Relaxed surfaces of AgBi3O6 (P21/c)

Miller indices refer to the conventional cell with roughly a = 5.8 Å, b = 6.3 Å, c = 10.4 Å, beta = 123.3°. A slab's termination, or an adsorbate's site, needn't be the most stable one. Unless it was free, the lattice is the bulk crystal's, which may come from another functional.

A (111) slab (8 Ag, 24 Bi and 48 O atoms), relaxed in r2SCAN with the first 32 atoms held:
80
Lattice="8.6821 0 0 -0.9301 12.0621 0 0 0 26.4184" pbc="T T F"
O 0.178 6.79 10.985
O 2.118 9.257 11.167
Bi 2.173 5.792 11.28
Bi 0.556 2.738 11.714
Ag 4.897 2.738 11.714
Bi 6.471 6.154 11.726
Bi 0.091 8.769 11.714
Ag 4.432 8.769 11.714
Bi 2.392 11.383 11.703
Bi 6.691 11.745 12.149
O 7.355 3.508 12.247
O 6.745 8.281 12.262
O 0.004 10.747 12.444
O 4.528 6.357 12.761
O 1.48 4.067 13.069
O 5.887 1.102 13.209
O 0.061 1.265 13.209
O 3.538 10.363 13.349
O 0.49 8.072 13.658
O 5.014 3.682 13.974
O 6.954 6.149 14.157
O 6.345 10.921 14.172
Bi 7.009 2.684 14.27
Bi 2.626 3.046 14.715
Ag 0.586 5.66 14.704
Bi 4.927 5.66 14.704
Bi 7.229 8.275 14.693
Ag 0.121 11.692 14.704
Bi 4.462 11.692 14.704
Bi 2.845 8.637 15.138
O 2.9 5.172 15.251
O 4.84 7.639 15.434
O 4.889 7.061 7.228
O 3.184 4.236 7.68
O 7.356 0.175 8.193
O 1.304 1.741 8.239
Bi 5.931 8.494 8.341
Bi 7.849 2.159 8.408
O 6.232 4.616 8.534
Bi 4.451 5.6 8.621
O 4.158 9.487 8.744
Bi 4.085 11.861 8.712
Bi 2 8.988 8.932
Ag -0.253 11.499 8.934
Bi 2.782 2.848 9.196
Ag 8.042 5.458 9.213
O 4.568 1.868 9.32
O 1.98 11.169 9.321
O 2.727 6.743 9.392
O -0.306 9.305 9.75
O 5.508 7.175 9.948
O 1.078 4.191 10.161
O 8.129 1.565 10.406
O 3.829 4.432 10.395
O 4.367 11.463 10.756
O 2.385 1.922 11.13
O 3.563 0.445 15.288
O 0.651 2.967 15.662
O 6.501 0.802 16.012
O 1.189 9.997 16.023
O 3.939 10.238 16.257
O -0.49 7.254 16.47
O 5.324 5.124 16.668
O 2.291 7.686 17.027
O 1.38 0.499 17.098
O 3.038 3.26 17.097
Ag 5.658 8.971 17.205
Bi 2.236 11.581 17.223
Ag 5.271 2.93 17.484
Bi 3.017 5.441 17.487
Bi 0.933 2.568 17.706
O 0.86 4.943 17.674
Bi 0.567 8.829 17.798
O 7.468 9.813 17.885
Bi 6.781 0.208 18.01
Bi 7.769 5.936 18.077
O 4.644 0.626 18.179
O 7.274 2.192 18.225
O 1.833 10.194 18.738
O 0.129 7.368 19.19
